Relaxed structures: P-3m1 MgBr2(0001) on Fm-3m MgS(100)

12 cells of MgBr2(0001) on 11 of MgS(100), with [11-20] along [01-2]; the film is strained by +1.4% and −4.2% in the plane and +1.3% along its normal. The learned potential PET-MAD placed the film on the substrate, for up to three pairs of terminations. DFT then relaxed up to 6 Å on each side of the interface, with the rest of the substrate held and the rest of the film rigid, and the same atoms of each slab alone.

The interface (72 Br, 113 Mg and 77 S atoms), relaxed in r2SCAN+rVV10:
262
Lattice="3.6629 10.9889 0 -10.9889 7.3259 0 0 0 48" pbc="T T F"
S -1.833 1.828 6.6
S -5.496 5.491 6.6
S -1.833 5.491 6.6
S 1.83 5.491 6.6
S -9.159 9.153 6.6
S -5.496 9.153 6.6
S -1.833 9.153 6.6
S 1.83 9.153 6.6
S -5.496 12.816 6.6
S -1.833 12.816 6.6
S -5.496 16.479 6.6
Mg -3.666 3.662 6.783
Mg -0.003 3.662 6.783
Mg -7.329 7.325 6.783
Mg -3.666 7.325 6.783
Mg -0.003 7.325 6.783
Mg -7.329 10.988 6.783
Mg -3.666 10.988 6.783
Mg -0.003 10.988 6.783
Mg 3.66 10.988 6.783
Mg -7.329 14.651 6.783
Mg -3.666 14.651 6.783
Mg -1.832 1.83 9.211
Mg -5.495 5.493 9.211
Mg -1.832 5.493 9.211
Mg 1.831 5.494 9.211
Mg -9.158 9.156 9.211
Mg -5.495 9.156 9.211
Mg -1.832 9.156 9.211
Mg 1.831 9.156 9.211
Mg -5.495 12.819 9.211
Mg -1.832 12.819 9.211
Mg -5.495 16.482 9.211
S -3.664 3.66 9.291
S -0.001 3.66 9.291
S -7.327 7.323 9.291
S -3.664 7.323 9.291
S -0.001 7.323 9.291
S -7.327 10.986 9.291
S -3.664 10.986 9.291
S -0.001 10.986 9.291
S 3.662 10.986 9.291
S -7.327 14.649 9.291
S -3.664 14.649 9.291
Mg 0 0 11.855
S -1.831 1.831 11.855
Mg -3.663 3.663 11.855
Mg 0 3.663 11.855
S -5.494 5.494 11.855
S -1.831 5.494 11.855
S 1.831 5.494 11.855
Mg -7.326 7.326 11.855
Mg -3.663 7.326 11.855
Mg 0 7.326 11.855
S -9.157 9.157 11.855
S -5.494 9.157 11.855
S -1.832 9.157 11.855
S 1.831 9.157 11.855
Mg -7.326 10.989 11.855
Mg -3.663 10.989 11.855
Mg 0 10.989 11.855
S -5.494 12.82 11.855
S -1.832 12.82 11.855
Mg -7.326 14.652 11.855
Mg -3.663 14.652 11.855
S -5.494 16.483 11.855
S 0 0 14.445
Mg -1.831 1.831 14.445
S -3.663 3.663 14.445
S 0 3.663 14.445
Mg -5.494 5.494 14.445
Mg -1.831 5.494 14.445
Mg 1.831 5.494 14.445
S -7.326 7.326 14.445
S -3.663 7.326 14.445
S 0 7.326 14.445
Mg -9.157 9.157 14.445
Mg -5.494 9.157 14.445
Mg -1.832 9.157 14.445
Mg 1.831 9.157 14.445
S -7.326 10.989 14.445
S -3.663 10.989 14.445
S 0 10.989 14.445
Mg -5.494 12.82 14.445
Mg -1.832 12.82 14.445
S -7.326 14.652 14.445
S -3.663 14.652 14.445
Mg -5.494 16.483 14.445
Mg 0 0 17.035
S -1.831 1.831 17.035
Mg -3.663 3.663 17.035
Mg 0 3.663 17.035
S -5.494 5.494 17.035
S -1.831 5.494 17.035
S 1.831 5.494 17.035
Mg -7.326 7.326 17.035
Mg -3.663 7.326 17.035
Mg 0 7.326 17.035
S -9.157 9.157 17.035
S -5.494 9.157 17.035
S -1.832 9.157 17.035
S 1.831 9.157 17.035
Mg -7.326 10.989 17.035
Mg -3.663 10.989 17.035
Mg 0 10.989 17.035
S -5.494 12.82 17.035
S -1.832 12.82 17.035
Mg -7.326 14.652 17.035
Mg -3.663 14.652 17.035
S -5.494 16.483 17.035
S 0 0.005 19.603
S -3.66 3.668 19.614
S 0.002 3.668 19.612
S -7.325 7.326 19.608
S -3.662 7.328 19.613
S 0.001 7.329 19.608
S -7.326 10.987 19.613
S -3.664 10.987 19.615
S -0.001 10.994 19.609
S -7.324 14.65 19.604
S -3.66 14.65 19.609
Mg -1.834 1.836 19.666
Mg -5.493 5.492 19.667
Mg -1.83 5.499 19.669
Mg -9.159 9.158 19.665
Mg -5.494 9.157 19.67
Mg -1.831 9.164 19.667
Mg 1.832 9.163 19.658
Mg -9.153 12.823 19.665
Mg -5.489 12.819 19.667
Mg -1.831 12.822 19.67
Mg -5.493 16.481 19.658
Mg -0.003 0.006 22.098
Mg -3.66 3.669 22.12
Mg 0.001 3.671 22.109
Mg -7.326 7.322 22.102
Mg -3.662 7.329 22.109
Mg 0.002 7.335 22.101
Mg -7.324 10.986 22.111
Mg -3.664 10.989 22.123
Mg -0.004 11.001 22.115
Mg -3.656 14.646 22.115
Mg -7.32 14.65 22.099
S -1.836 1.843 22.289
S -5.491 5.49 22.291
S -1.82 5.509 22.303
S -5.503 9.148 22.303
S -9.168 9.153 22.291
S -1.832 9.168 22.291
S 1.834 9.169 22.264
S -9.144 12.828 22.292
S -5.487 12.814 22.29
S -1.83 12.823 22.292
S -5.494 16.476 22.264
Br -3.058 4.133 25.697
Br -5.5 6.918 25.734
Br -1.819 7.782 25.74
Br -4.255 10.583 25.685
Br -0.574 11.45 25.691
Br -3.076 14.255 25.69
Br -0.588 1.376 25.77
Br 0.594 5.046 25.776
Br 1.831 8.696 25.818
Br -7.931 9.665 25.765
Br -6.75 13.333 25.767
Br -5.512 16.987 25.812
Mg -3.452 6.284 27.235
Mg -5.877 9.05 27.241
Mg -2.214 9.946 27.206
Mg -4.666 12.714 27.213
Mg -1.005 13.61 27.184
Mg -1.009 3.523 27.259
Mg -7.111 5.385 27.265
Mg 0.204 7.186 27.311
Mg -9.547 8.122 27.316
Mg 1.443 10.851 27.282
Mg -8.334 11.784 27.291
Mg -7.117 15.443 27.339
Br -5.057 4.748 28.746
Br -2.605 12.097 28.714
Br -2.642 2.015 28.759
Br -1.43 5.655 28.788
Br -7.477 7.523 28.801
Br -3.829 8.439 28.75
Br -0.204 9.346 28.791
Br -9.951 10.258 28.813
Br -6.25 11.184 28.769
Br -8.741 13.899 28.839
Br -5.04 14.822 28.795
Br -7.514 17.587 28.843
Br -0.514 1.406 32.075
Br -2.956 4.153 32.075
Br 0.707 5.069 32.075
Br -5.398 6.901 32.075
Br -1.735 7.816 32.075
Br 1.928 8.732 32.075
Br -7.84 9.648 32.075
Br -4.177 10.564 32.075
Br -0.514 11.479 32.075
Br -6.619 13.311 32.075
Br -2.956 14.226 32.075
Br -5.398 16.974 32.075
Mg -0.911 3.544 33.593
Mg -7.016 5.375 33.593
Mg -3.353 6.291 33.593
Mg 0.31 7.207 33.593
Mg -9.458 8.123 33.593
Mg -5.795 9.038 33.593
Mg -2.132 9.954 33.593
Mg 1.531 10.87 33.593
Mg -8.237 11.785 33.593
Mg -4.574 12.701 33.593
Mg -0.911 13.617 33.593
Mg -7.016 15.448 33.593
Br -2.53 2.017 35.111
Br -4.972 4.764 35.111
Br -1.309 5.68 35.111
Br -7.414 7.511 35.111
Br -3.751 8.427 35.111
Br -0.088 9.343 35.111
Br -9.856 10.258 35.111
Br -6.193 11.174 35.111
Br -2.53 12.09 35.111
Br -8.635 13.921 35.111
Br -4.972 14.837 35.111
Br -7.414 17.584 35.111
Br -0.466 1.406 38.419
Br -2.908 4.153 38.419
Br 0.755 5.069 38.419
Br -5.349 6.9 38.419
Br -1.687 7.816 38.419
Br 1.976 8.732 38.419
Br -7.791 9.647 38.419
Br -4.128 10.563 38.419
Br -0.465 11.479 38.419
Br -6.57 13.31 38.419
Br -2.908 14.226 38.419
Br -5.349 16.973 38.419
Mg -0.861 3.545 39.937
Mg -6.966 5.376 39.937
Mg -3.303 6.292 39.937
Mg 0.36 7.208 39.937
Mg -9.408 8.123 39.937
Mg -5.745 9.039 39.937
Mg -2.082 9.955 39.937
Mg 1.581 10.871 39.937
Mg -8.187 11.786 39.937
Mg -4.524 12.702 39.937
Mg -0.861 13.618 39.937
Mg -6.966 15.449 39.937
Br -2.472 2.019 41.462
Br -4.914 4.766 41.462
Br -1.252 5.682 41.462
Br -7.356 7.513 41.462
Br -3.693 8.429 41.462
Br -0.03 9.345 41.462
Br -9.798 10.26 41.462
Br -6.135 11.176 41.462
Br -2.472 12.092 41.462
Br -8.577 13.923 41.462
Br -4.914 14.839 41.462
Br -7.356 17.586 41.462

The strained slab of P-3m1 MgBr2(0001) alone (72 Br and 36 Mg atoms), relaxed in r2SCAN+rVV10:
108
Lattice="3.6629 10.9889 0 -10.9889 7.3259 0 0 0 28.8" pbc="T T F"
Br -0.649 1.422 6.559
Br -3.093 4.168 6.56
Br 0.571 5.085 6.561
Br -5.532 6.918 6.56
Br -1.871 7.833 6.559
Br 1.792 8.747 6.556
Br -7.976 9.664 6.56
Br -4.312 10.58 6.56
Br -0.649 11.495 6.561
Br -6.756 13.329 6.559
Br -3.094 14.244 6.561
Br -5.533 16.989 6.559
Mg -1.044 3.56 8.084
Mg -7.148 5.394 8.084
Mg -3.484 6.308 8.084
Mg 0.177 7.226 8.083
Mg -9.59 8.141 8.083
Mg -5.928 9.057 8.084
Mg -2.264 9.972 8.083
Mg 1.4 10.886 8.083
Mg -8.369 11.803 8.083
Mg -4.708 12.719 8.084
Mg -1.045 13.634 8.083
Mg -7.149 15.467 8.083
Br -2.658 2.032 9.599
Br -5.096 4.781 9.601
Br -1.433 5.697 9.6
Br -7.539 7.53 9.6
Br -3.875 8.442 9.599
Br -0.213 9.361 9.6
Br -9.98 10.277 9.6
Br -6.32 11.193 9.602
Br -2.657 12.106 9.601
Br -8.76 13.939 9.598
Br -5.098 14.856 9.599
Br -7.536 17.602 9.599
Br -0.492 1.409 12.857
Br -2.934 4.157 12.857
Br 0.729 5.072 12.857
Br -5.376 6.904 12.857
Br -1.713 7.82 12.857
Br 1.95 8.735 12.857
Br -7.818 9.651 12.857
Br -4.155 10.567 12.857
Br -0.492 11.483 12.857
Br -6.597 13.314 12.857
Br -2.934 14.23 12.857
Br -5.376 16.977 12.857
Mg -0.889 3.547 14.375
Mg -6.994 5.379 14.375
Mg -3.332 6.294 14.375
Mg 0.331 7.21 14.375
Mg -9.436 8.126 14.375
Mg -5.773 9.042 14.375
Mg -2.111 9.957 14.375
Mg 1.552 10.873 14.375
Mg -8.215 11.789 14.375
Mg -4.553 12.704 14.375
Mg -0.889 13.62 14.375
Mg -6.994 15.452 14.375
Br -2.508 2.02 15.893
Br -4.95 4.767 15.893
Br -1.287 5.683 15.893
Br -7.392 7.515 15.893
Br -3.729 8.43 15.893
Br -0.066 9.346 15.893
Br -9.834 10.262 15.893
Br -6.171 11.178 15.893
Br -2.508 12.093 15.893
Br -8.613 13.925 15.893
Br -4.95 14.84 15.893
Br -7.392 17.588 15.893
Br -0.444 1.409 19.201
Br -2.886 4.156 19.201
Br 0.777 5.072 19.201
Br -5.328 6.904 19.201
Br -1.665 7.819 19.201
Br 1.998 8.735 19.201
Br -7.77 9.651 19.201
Br -4.107 10.567 19.201
Br -0.444 11.482 19.201
Br -6.549 13.314 19.201
Br -2.886 14.229 19.201
Br -5.328 16.977 19.201
Mg -0.839 3.548 20.719
Mg -6.944 5.379 20.719
Mg -3.281 6.295 20.719
Mg 0.382 7.211 20.719
Mg -9.386 8.127 20.719
Mg -5.723 9.042 20.719
Mg -2.06 9.958 20.719
Mg 1.603 10.874 20.719
Mg -8.165 11.79 20.719
Mg -4.502 12.705 20.719
Mg -0.839 13.621 20.719
Mg -6.944 15.453 20.719
Br -2.451 2.022 22.244
Br -4.893 4.769 22.244
Br -1.23 5.685 22.244
Br -7.335 7.517 22.244
Br -3.672 8.432 22.244
Br -0.009 9.348 22.244
Br -9.777 10.264 22.244
Br -6.114 11.179 22.244
Br -2.451 12.095 22.244
Br -8.556 13.927 22.244
Br -4.893 14.842 22.244
Br -7.335 17.59 22.244
